Relaxed crystal structures

BaAlSi5O2N7 (P1), relaxed in r2SCAN:
{"group": "P1", "cell": {"a": 4.897, "b": 6.78, "c": 6.821, "alpha": 74.51, "beta": 69.67, "gamma": 69.05}, "sites": [["Ba", "1a", 0, 0, 0], ["Al", "1a", 0.6222, 0.5063, 0.1564], ["Si", "1a", 0.1222, 0.3089, 0.3432], ["Si", "1a", 0.2879, 0.8325, 0.4861], ["Si", "1a", 0.3041, 0.4394, 0.8636], ["Si", "1a", 0.6166, 0.1175, 0.5443], ["Si", "1a", 0.792, 0.632, 0.6676], ["O", "1a", 0.4166, 0.7503, 0.2563], ["O", "1a", 0.8739, 0.4753, 0.4996], ["N", "1a", 0.0155, 0.0753, 0.4591], ["N", "1a", 0.0393, 0.4202, 0.1075], ["N", "1a", 0.115, 0.6594, 0.6928], ["N", "1a", 0.4388, 0.1998, 0.7807], ["N", "1a", 0.4883, 0.2759, 0.3293], ["N", "1a", 0.5721, 0.5298, 0.8965], ["N", "1a", 0.5716, 0.8688, 0.5577]]}

Si2N3H (Cmc21), relaxed in r2SCAN:
{"group": "Cmc2_1", "cell": {"a": 9.198, "b": 5.416, "c": 4.821}, "sites": [["Si", "8b", 0.1744, 0.1586, 0], ["N", "4a", 0, 0.2578, 0.0669], ["N", "8b", 0.2105, 0.1255, 0.6503], ["H", "4a", 0, 0.4003, 0.2045]]}
